Relaxed structures: F-43m ZnTe(100) on P21/c NdSe2(100)

4 cells of ZnTe(100) on 2 of NdSe2(100), with [01-1] along [010]; the film is strained by −2.4% and −2.8% in the plane and +2.9% along its normal. The learned potential PET-MAD placed the film on the substrate, for up to three pairs of terminations. DFT then relaxed up to 6 Å on each side of the interface, with the rest of the substrate held and the rest of the film rigid, and the same atoms of each slab alone.

The interface (24 Nd, 48 Se, 24 Te and 24 Zn atoms), relaxed in r2SCAN+rVV10:
120
Lattice="8.3683 0 0 0 8.4023 0 0 0 56" pbc="T T F"
Se 1.005 3.106 7.043
Se 5.189 3.106 7.043
Se 1.088 7.308 7.046
Se 5.273 7.308 7.046
Nd 3.012 1.033 7.918
Nd 7.196 1.033 7.918
Nd 3.265 5.233 7.921
Nd 7.449 5.233 7.921
Se 0.762 0.947 10.258
Se 4.946 0.947 10.258
Se 2.856 3.174 10.289
Se 7.04 3.174 10.289
Se 1.33 5.15 10.258
Se 5.514 5.15 10.258
Se 3.421 7.375 10.288
Se 7.606 7.375 10.288
Nd 0.924 3.096 12.655
Nd 5.108 3.096 12.655
Nd 1.168 7.298 12.655
Nd 5.353 7.298 12.655
Se 3.11 1.014 13.448
Se 7.294 1.014 13.448
Se 3.167 5.215 13.448
Se 7.351 5.215 13.448
Se 1.018 3.115 15.687
Se 5.202 3.115 15.687
Se 1.075 7.316 15.687
Se 5.259 7.316 15.687
Nd 3.016 1.033 16.48
Nd 7.2 1.033 16.48
Nd 3.26 5.234 16.48
Nd 7.445 5.234 16.48
Se 0.757 0.962 18.792
Se 4.941 0.962 18.792
Se 2.849 3.186 18.829
Se 7.033 3.186 18.829
Se 1.335 5.163 18.792
Se 5.519 5.163 18.792
Se 3.427 7.387 18.829
Se 7.611 7.387 18.829
Nd 0.924 3.114 21.142
Nd 5.108 3.114 21.142
Nd 1.168 7.315 21.142
Nd 5.353 7.315 21.142
Se 3.11 1.032 21.935
Se 7.294 1.032 21.935
Se 3.167 5.233 21.935
Se 7.351 5.233 21.935
Se 1.018 3.133 24.173
Se 5.202 3.133 24.173
Se 1.075 7.334 24.173
Se 5.259 7.334 24.173
Nd 3.016 1.051 24.966
Nd 7.2 1.051 24.966
Nd 3.26 5.252 24.966
Nd 7.445 5.252 24.966
Se 0.75 0.967 27.293
Se 4.94 0.982 27.274
Se 2.862 3.196 27.337
Se 7.013 3.203 27.305
Se 1.345 5.167 27.294
Se 5.523 5.183 27.274
Se 3.452 7.403 27.305
Se 7.604 7.397 27.337
Nd 0.939 3.101 29.614
Nd 5.093 3.133 29.633
Nd 1.161 7.301 29.613
Nd 5.375 7.332 29.632
Se 3.132 0.924 30.463
Se 7.268 1.153 30.464
Se 7.337 5.125 30.464
Se 3.201 5.354 30.465
Zn 7.293 3.127 32.308
Zn 3.178 7.345 32.307
Te 1.317 3.13 33.061
Te 4.919 3.139 33.091
Te 0.787 7.332 33.062
Te 5.553 7.34 33.09
Zn 1.061 1.029 34.626
Zn 5.245 1.038 34.644
Zn 1.048 5.23 34.626
Zn 5.232 5.239 34.644
Te 3.147 1.02 36.217
Te 7.34 1.05 36.217
Te 7.33 5.221 36.217
Te 3.136 5.251 36.217
Zn 3.146 3.135 37.777
Zn 7.33 3.135 37.777
Zn 3.146 7.336 37.777
Zn 7.33 7.336 37.777
Te 1.054 3.135 39.349
Te 5.238 3.135 39.349
Te 1.054 7.337 39.349
Te 5.238 7.337 39.349
Zn 1.054 1.035 40.91
Zn 5.238 1.035 40.91
Zn 1.054 5.236 40.91
Zn 5.238 5.236 40.91
Te 3.146 1.035 42.482
Te 7.33 1.035 42.482
Te 3.146 5.236 42.482
Te 7.33 5.236 42.482
Zn 3.146 3.135 44.042
Zn 7.33 3.135 44.042
Zn 3.146 7.336 44.042
Zn 7.33 7.336 44.042
Te 1.069 3.135 45.614
Te 5.222 3.138 45.614
Te 1.038 7.339 45.614
Te 5.254 7.336 45.614
Zn 1.058 1.034 47.195
Zn 5.241 1.037 47.191
Zn 1.057 5.238 47.191
Zn 5.242 5.236 47.195
Te 3.153 0.719 48.829
Te 7.332 1.357 48.826
Te 7.337 4.921 48.829
Te 3.148 5.558 48.826
Zn 3.145 3.139 48.878
Zn 7.329 7.34 48.878

The strained slab of F-43m ZnTe(100) alone (24 Te and 24 Zn atoms), relaxed in r2SCAN+rVV10:
48
Lattice="8.3683 0 0 0 8.4023 0 0 0 30.24" pbc="T T F"
Zn 7.333 3.131 7.134
Zn 3.149 7.333 7.134
Te 1.394 3.129 7.211
Te 4.903 3.13 7.211
Te 0.719 7.331 7.211
Te 5.578 7.33 7.211
Zn 1.058 1.029 8.832
Zn 5.243 1.029 8.831
Zn 1.058 5.23 8.831
Zn 5.242 5.23 8.832
Te 3.151 1.012 10.422
Te 7.335 1.046 10.423
Te 3.151 5.247 10.423
Te 7.335 5.213 10.422
Zn 3.154 3.13 11.981
Zn 7.338 3.13 11.981
Zn 3.154 7.331 11.981
Zn 7.338 7.331 11.981
Te 1.061 3.13 13.553
Te 5.245 3.13 13.553
Te 1.061 7.331 13.553
Te 5.245 7.331 13.553
Zn 1.061 1.029 15.113
Zn 5.246 1.029 15.113
Zn 1.061 5.231 15.113
Zn 5.246 5.231 15.113
Te 3.153 1.029 16.686
Te 7.337 1.029 16.686
Te 3.153 5.231 16.686
Te 7.337 5.231 16.686
Zn 3.154 3.13 18.246
Zn 7.338 3.13 18.246
Zn 3.154 7.331 18.246
Zn 7.338 7.331 18.246
Te 1.077 3.129 19.818
Te 5.23 3.133 19.817
Te 1.045 7.334 19.817
Te 5.261 7.331 19.818
Zn 1.066 1.029 21.398
Zn 5.249 1.032 21.395
Zn 1.065 5.233 21.395
Zn 5.25 5.23 21.398
Te 3.16 0.714 23.033
Te 7.34 1.352 23.03
Te 7.345 4.915 23.033
Te 3.156 5.553 23.03
Zn 3.152 3.133 23.082
Zn 7.337 7.335 23.082

The interface (24 Nd, 48 Se, 24 Te and 24 Zn atoms), relaxed in r2SCAN+rVV10:
120
Lattice="8.3683 0 0 0 8.4023 0 0 0 60.48" pbc="T T F"
Se 1.005 3.106 7.562
Se 5.189 3.106 7.562
Se 1.088 7.308 7.565
Se 5.273 7.308 7.565
Nd 3.012 1.033 8.438
Nd 7.196 1.033 8.438
Nd 3.265 5.233 8.44
Nd 7.449 5.233 8.44
Se 0.762 0.947 10.777
Se 4.946 0.947 10.777
Se 2.856 3.174 10.808
Se 7.04 3.174 10.808
Se 1.33 5.15 10.777
Se 5.514 5.15 10.777
Se 3.421 7.375 10.807
Se 7.606 7.375 10.807
Nd 0.924 3.096 13.174
Nd 5.108 3.096 13.174
Nd 1.168 7.298 13.174
Nd 5.353 7.298 13.174
Se 3.11 1.014 13.967
Se 7.294 1.014 13.967
Se 3.167 5.215 13.967
Se 7.351 5.215 13.967
Se 1.018 3.115 16.206
Se 5.202 3.115 16.206
Se 1.075 7.316 16.206
Se 5.259 7.316 16.206
Nd 3.016 1.033 16.999
Nd 7.2 1.033 16.999
Nd 3.26 5.234 16.999
Nd 7.445 5.234 16.999
Se 0.757 0.962 19.311
Se 4.941 0.962 19.311
Se 2.849 3.186 19.349
Se 7.033 3.186 19.349
Se 1.335 5.163 19.311
Se 5.519 5.163 19.311
Se 3.427 7.387 19.349
Se 7.611 7.387 19.349
Nd 0.924 3.114 21.661
Nd 5.108 3.114 21.661
Nd 1.168 7.315 21.661
Nd 5.353 7.315 21.661
Se 3.11 1.032 22.454
Se 7.294 1.032 22.454
Se 3.167 5.233 22.454
Se 7.351 5.233 22.454
Se 1.018 3.133 24.693
Se 5.202 3.133 24.693
Se 1.075 7.334 24.693
Se 5.259 7.334 24.693
Nd 3.016 1.051 25.486
Nd 7.2 1.051 25.486
Nd 3.26 5.252 25.486
Nd 7.445 5.252 25.486
Se 0.771 0.974 27.794
Se 4.944 0.982 27.803
Se 2.836 3.204 27.836
Se 6.999 3.198 27.844
Se 1.334 5.183 27.803
Se 5.508 5.174 27.795
Se 3.443 7.405 27.836
Se 7.649 7.399 27.844
Nd 0.9 3.104 30.082
Nd 5.382 7.304 30.081
Nd 5.064 3.116 30.183
Nd 1.218 7.318 30.182
Se 7.279 1.034 30.969
Se 7.373 5.239 30.969
Se 3.075 1.075 31.063
Se 3.208 5.274 31.063
Te 5.974 3.142 33.592
Te 0.342 7.341 33.594
Zn 1.023 0.523 35.413
Zn 5.319 1.56 35.42
Zn 5.312 4.727 35.417
Zn 1.015 5.76 35.417
Te 3.168 1.043 36.826
Te 3.164 5.246 36.826
Te 7.356 1.044 36.996
Te 7.348 5.244 36.998
Zn 3.146 3.144 38.459
Zn 7.366 3.143 38.525
Zn 3.188 7.346 38.46
Zn 7.337 7.345 38.524
Te 1.075 3.144 40.059
Te 5.26 3.144 40.059
Te 1.075 7.345 40.059
Te 5.26 7.345 40.059
Zn 1.075 1.043 41.619
Zn 5.26 1.043 41.619
Zn 1.075 5.244 41.619
Zn 5.26 5.244 41.619
Te 3.167 1.043 43.191
Te 7.352 1.043 43.191
Te 3.167 5.245 43.191
Te 7.352 5.245 43.191
Zn 3.168 3.144 44.751
Zn 7.352 3.144 44.751
Zn 3.168 7.345 44.751
Zn 7.352 7.345 44.751
Te 1.075 3.144 46.323
Te 5.26 3.144 46.323
Te 1.075 7.345 46.323
Te 5.26 7.345 46.323
Zn 1.078 1.022 47.878
Zn 5.26 1.064 47.875
Zn 5.262 5.223 47.878
Zn 1.076 5.265 47.875
Te 3.169 1.05 49.46
Te 7.352 1.053 49.458
Te 3.168 5.254 49.458
Te 7.353 5.251 49.46
Zn 2.619 3.155 50.908
Zn 7.902 3.151 50.912
Zn 3.717 7.353 50.912
Zn 6.803 7.356 50.908
Te 1.078 3.125 52.858
Te 5.263 7.327 52.858

The strained slab of F-43m ZnTe(100) alone (24 Te and 24 Zn atoms), relaxed in r2SCAN+rVV10:
48
Lattice="8.3683 0 0 0 8.4023 0 0 0 33.6" pbc="T T F"
Te 5.25 3.129 7.106
Te 1.072 7.33 7.106
Zn 1.079 0.467 9.054
Zn 5.261 1.592 9.056
Zn 5.262 4.668 9.054
Zn 1.077 5.794 9.056
Te 3.169 1.032 10.531
Te 7.355 1.033 10.528
Te 3.17 5.234 10.53
Te 7.352 5.233 10.53
Zn 3.15 3.135 12.104
Zn 7.376 3.133 12.104
Zn 3.191 7.334 12.104
Zn 7.334 7.335 12.103
Te 1.079 3.136 13.669
Te 5.263 3.136 13.669
Te 1.079 7.337 13.669
Te 5.263 7.337 13.669
Zn 1.079 1.035 15.229
Zn 5.263 1.035 15.229
Zn 1.079 5.236 15.229
Zn 5.263 5.236 15.229
Te 3.171 1.035 16.802
Te 7.355 1.035 16.802
Te 3.171 5.237 16.802
Te 7.355 5.237 16.802
Zn 3.171 3.136 18.362
Zn 7.355 3.136 18.362
Zn 3.171 7.337 18.362
Zn 7.355 7.337 18.362
Te 1.079 3.136 19.934
Te 5.263 3.136 19.934
Te 1.079 7.337 19.934
Te 5.263 7.337 19.934
Zn 1.081 1.014 21.488
Zn 5.264 1.056 21.486
Zn 5.265 5.215 21.488
Zn 1.079 5.257 21.486
Te 3.173 1.042 23.071
Te 7.356 1.045 23.068
Te 3.172 5.246 23.068
Te 7.357 5.243 23.071
Zn 2.622 3.147 24.518
Zn 7.905 3.143 24.523
Zn 3.721 7.345 24.523
Zn 6.807 7.348 24.518
Te 1.082 3.117 26.468
Te 5.266 7.319 26.468
